Relaxed structures: Fm-3m Ag(111) on P63/mmc WB2(0001)

1 cell of Ag(111) on 1 of WB2(0001), with [01-1] along [11-20]; the film is strained by +4.1% and +4.1% in the plane and −3.1% along its normal. The learned potential PET-MAD placed the film on the substrate, for up to three pairs of terminations. DFT then relaxed up to 6 Å on each side of the interface, with the rest of the substrate held and the rest of the film rigid, and the same atoms of each slab alone.

The interface (Ag5B8W4), relaxed in r2SCAN+rVV10:
17
Lattice="3.0059 0 0 -1.5029 2.6031 0 0 0 38.4" pbc="T T F"
B 0.001 1.734 7.346
B -1.501 2.602 7.359
W 1.506 0.869 8.925
B 0 1.735 10.514
B 1.503 0.865 11.164
W 0 1.735 12.724
B 0 0 14.317
B 1.503 0.868 14.317
W -0.004 1.737 15.897
B 1.503 0.867 17.517
B 0.003 1.733 18.155
W 1.506 0.866 19.653
Ag -0.003 1.737 21.961
Ag 0 0 24.239
Ag 1.508 0.866 26.512
Ag 0.008 1.733 28.786
Ag -1.497 2.602 31.058

The strained slab of Fm-3m Ag(111) alone (Ag5), relaxed in r2SCAN+rVV10:
5
Lattice="3.0059 0 0 -1.5029 2.6031 0 0 0 22.4" pbc="T T F"
Ag 0 1.738 6.659
Ag 0.001 0.004 8.925
Ag 1.505 0.871 11.195
Ag 0.005 1.738 13.469
Ag 0.003 0.003 15.741
